Relaxed structures: Im-3m Ta(110) on I4/mmm Ca2ZnN2(001)

10 cells of Ta(110) on 6 of Ca2ZnN2(001), with [1-1-2] along [2-10]; the film is strained by +2.6% and −3.2% in the plane and +0.9% along its normal. The learned potential PET-MAD placed the film on the substrate, for up to three pairs of terminations. DFT then relaxed up to 6 Å on each side of the interface, with the rest of the substrate held and the rest of the film rigid, and the same atoms of each slab alone.

The interface (Ca48N48Ta50Zn24), relaxed in r2SCAN+rVV10:
170
Lattice="3.5633 7.1265 0 -7.1265 7.1265 0 0 0 48" pbc="T T F"
Ca 0.001 0.002 6.79
Ca -3.562 3.565 6.79
Ca 0.001 3.565 6.79
Ca -3.562 7.128 6.79
Ca 0.001 7.128 6.79
Ca -3.562 10.691 6.79
N -1.784 1.784 7.032
N -5.347 5.347 7.032
N -1.784 5.347 7.032
N 1.78 5.347 7.032
N -5.347 8.911 7.032
N -1.784 8.911 7.032
Zn -1.78 1.784 8.858
Zn -5.344 5.347 8.858
Zn -1.78 5.347 8.858
Zn 1.783 5.347 8.858
Zn -5.344 8.91 8.858
Zn -1.78 8.91 8.858
N -1.779 1.78 10.678
N -5.343 5.343 10.678
N -1.779 5.343 10.678
N 1.784 5.343 10.678
N -5.343 8.906 10.678
N -1.779 8.906 10.678
Ca 0 -0.001 10.881
Ca -3.563 3.562 10.881
Ca 0 3.562 10.881
Ca -3.563 7.126 10.881
Ca 0 7.126 10.881
Ca -3.563 10.689 10.881
Ca -1.782 1.782 13.047
Ca -5.345 5.345 13.047
Ca -1.782 5.345 13.047
Ca 1.782 5.345 13.047
Ca -5.345 8.908 13.047
Ca -1.782 8.908 13.047
N 0 0 13.26
N -3.563 3.563 13.26
N 0 3.563 13.26
N -3.563 7.127 13.26
N 0 7.127 13.26
N -3.563 10.69 13.26
Zn 0 0 15.086
Zn -3.563 3.563 15.086
Zn 0 3.563 15.086
Zn -3.563 7.127 15.086
Zn 0 7.127 15.086
Zn -3.563 10.69 15.086
N 0 0 16.913
N -3.563 3.563 16.913
N 0 3.563 16.913
N -3.563 7.127 16.913
N 0 7.127 16.913
N -3.563 10.69 16.913
Ca -1.782 1.782 17.125
Ca -5.345 5.345 17.125
Ca -1.782 5.345 17.125
Ca 1.782 5.345 17.125
Ca -5.345 8.908 17.125
Ca -1.782 8.908 17.125
Ca 0 0 19.312
Ca -3.563 3.563 19.312
Ca 0 3.563 19.312
Ca -3.563 7.127 19.312
Ca 0 7.127 19.312
Ca -3.563 10.69 19.312
N -1.782 1.782 19.525
N -5.345 5.345 19.525
N -1.782 5.345 19.525
N 1.782 5.345 19.525
N -5.345 8.908 19.525
N -1.782 8.908 19.525
Zn -1.782 1.782 21.351
Zn -5.345 5.345 21.351
Zn -1.782 5.345 21.351
Zn 1.782 5.345 21.351
Zn -5.345 8.908 21.351
Zn -1.782 8.908 21.351
N -1.782 1.782 23.178
N -5.345 5.345 23.178
N -1.782 5.345 23.178
N 1.782 5.345 23.178
N -5.345 8.908 23.178
N -1.782 8.908 23.178
Ca 0 0 23.39
Ca -3.563 3.563 23.39
Ca 0 3.563 23.39
Ca -3.563 7.127 23.39
Ca 0 7.127 23.39
Ca -3.563 10.69 23.39
Ca -1.787 1.793 25.609
Ca 1.824 5.341 25.57
N 3.548 7.128 25.646
Ca -5.345 8.908 25.556
Ca -1.777 8.897 25.609
N -3.548 10.689 25.646
Ca -1.824 12.476 25.57
Ca -1.782 5.345 25.656
N 0.002 3.586 25.861
N -3.566 7.104 25.86
N 0.006 7.133 25.901
N -0.006 10.684 25.902
Zn -0.024 0.198 27.468
Zn -3.539 10.492 27.468
Zn 0.024 3.521 27.691
Zn 0.114 7.111 27.73
Zn -3.586 7.172 27.692
Zn -0.115 10.707 27.73
Ca 1.985 5.278 29.299
Ca -1.984 12.541 29.3
Ca -5.345 8.909 29.4
Ca -1.74 1.889 29.63
N 0.189 3.628 29.642
N -3.753 7.064 29.643
Ca -1.824 8.804 29.632
Ca -1.783 5.346 29.673
N 0.233 7.057 29.652
N -0.232 10.762 29.653
N 2.936 6.854 30.891
N -2.937 10.965 30.89
Ta 0.894 6.797 31.585
Ta -0.894 11.023 31.587
Ta 0.437 3.793 31.656
Ta -4 6.901 31.657
Ta -3.564 12.472 32.139
Ta 0.325 0.995 32.173
Ta -3.892 9.698 32.172
Ta -1.782 5.345 32.533
Ta -2.156 2.445 32.555
Ta -1.41 8.247 32.556
Ta 2.112 4.604 34.441
Ta -5.684 6.097 34.441
Ta 2.535 7.427 34.507
Ta -5.349 8.915 34.509
Ta -2.545 10.399 34.507
Ta -0.648 3.245 34.575
Ta -3.252 4.619 34.582
Ta -0.319 6.084 34.583
Ta -2.925 7.456 34.575
Ta -0.005 8.915 34.692
Ta 0.351 1.075 36.88
Ta -2.143 2.501 36.88
Ta 0.708 3.926 36.88
Ta -1.787 5.351 36.88
Ta -4.281 6.777 36.88
Ta 1.064 6.777 36.88
Ta -1.43 8.202 36.88
Ta -3.925 9.627 36.88
Ta -1.074 11.053 36.88
Ta -3.568 12.478 36.88
Ta -0.719 3.212 39.255
Ta -3.213 4.638 39.255
Ta 2.132 4.638 39.255
Ta -5.707 6.063 39.255
Ta -0.362 6.063 39.255
Ta -2.856 7.488 39.255
Ta 2.488 7.488 39.255
Ta -5.351 8.914 39.255
Ta -0.006 8.914 39.255
Ta -2.5 10.339 39.255
Ta 0.35 1.07 41.486
Ta -2.145 2.495 41.486
Ta 0.706 3.921 41.486
Ta -1.788 5.346 41.486
Ta -4.283 6.771 41.486
Ta 1.062 6.771 41.486
Ta -1.432 8.197 41.486
Ta -3.926 9.622 41.486
Ta -1.076 11.047 41.486
Ta -3.57 12.473 41.486

The strained slab of Im-3m Ta(110) alone (Ta50), relaxed in r2SCAN+rVV10:
50
Lattice="3.5633 7.1265 0 -7.1265 7.1265 0 0 0 22.4" pbc="T T F"
Ta 0.35 1.095 6.625
Ta -2.144 2.521 6.624
Ta 0.705 3.945 6.624
Ta -1.787 5.373 6.624
Ta -4.28 6.798 6.625
Ta 1.063 6.795 6.625
Ta -1.43 8.224 6.625
Ta -3.925 9.649 6.625
Ta -1.074 11.075 6.624
Ta -3.569 12.498 6.624
Ta -0.719 3.233 8.879
Ta -3.212 4.66 8.879
Ta 2.132 4.659 8.879
Ta -5.707 6.085 8.879
Ta -0.362 6.084 8.879
Ta -2.856 7.51 8.879
Ta 2.488 7.509 8.879
Ta -5.351 8.935 8.879
Ta -0.005 8.935 8.879
Ta -2.5 10.361 8.879
Ta 0.351 1.096 11.202
Ta -2.143 2.521 11.202
Ta 0.707 3.947 11.202
Ta -1.787 5.372 11.202
Ta -4.282 6.797 11.202
Ta 1.063 6.797 11.202
Ta -1.431 8.223 11.202
Ta -3.925 9.648 11.202
Ta -1.075 11.073 11.202
Ta -3.569 12.498 11.202
Ta -0.719 3.233 13.576
Ta -3.213 4.659 13.576
Ta 2.132 4.658 13.576
Ta -5.707 6.084 13.576
Ta -0.363 6.084 13.576
Ta -2.857 7.509 13.576
Ta 2.488 7.509 13.576
Ta -5.351 8.934 13.576
Ta -0.006 8.934 13.576
Ta -2.501 10.36 13.576
Ta 0.349 1.091 15.807
Ta -2.145 2.516 15.807
Ta 0.705 3.941 15.807
Ta -1.789 5.367 15.807
Ta -4.283 6.792 15.807
Ta 1.062 6.792 15.807
Ta -1.433 8.217 15.807
Ta -3.927 9.643 15.807
Ta -1.076 11.068 15.807
Ta -3.571 12.493 15.807
